Relaxed surfaces of Sr3Hf2O7 (Cmcm)

Miller indices refer to the conventional cell with roughly a = 20.6 Å, b = 5.8 Å, c = 5.8 Å. A slab's termination, or an adsorbate's site, needn't be the most stable one. Unless it was free, the lattice is the bulk crystal's, which may come from another functional.

A (100) slab (4 Hf, 14 O and 6 Sr atoms), relaxed in r2SCAN:
24
Lattice="5.7758 0 0 0 5.8482 0 0 0 23.5809" pbc="T T F"
O 4.188 1.112 7.704
O 1.3 4.732 7.704
Sr 1.657 1.316 7.864
Sr 4.545 4.528 7.864
O 0.296 2.646 9.511
O 3.184 3.198 9.511
Hf 4.382 1.471 9.702
Hf 1.494 4.374 9.702
O 2.648 0.247 9.942
O 5.536 5.597 9.942
Sr 1.439 1.489 11.779
O 4.327 1.787 11.779
O 1.439 4.058 11.779
Sr 4.327 4.356 11.779
O 0.231 0.247 13.617
O 3.119 5.597 13.617
Hf 4.273 1.471 13.856
Hf 1.385 4.374 13.856
O 2.583 2.646 14.048
O 5.471 3.198 14.048
Sr 1.222 1.316 15.695
Sr 4.11 4.528 15.695
O 4.467 1.112 15.855
O 1.579 4.732 15.855
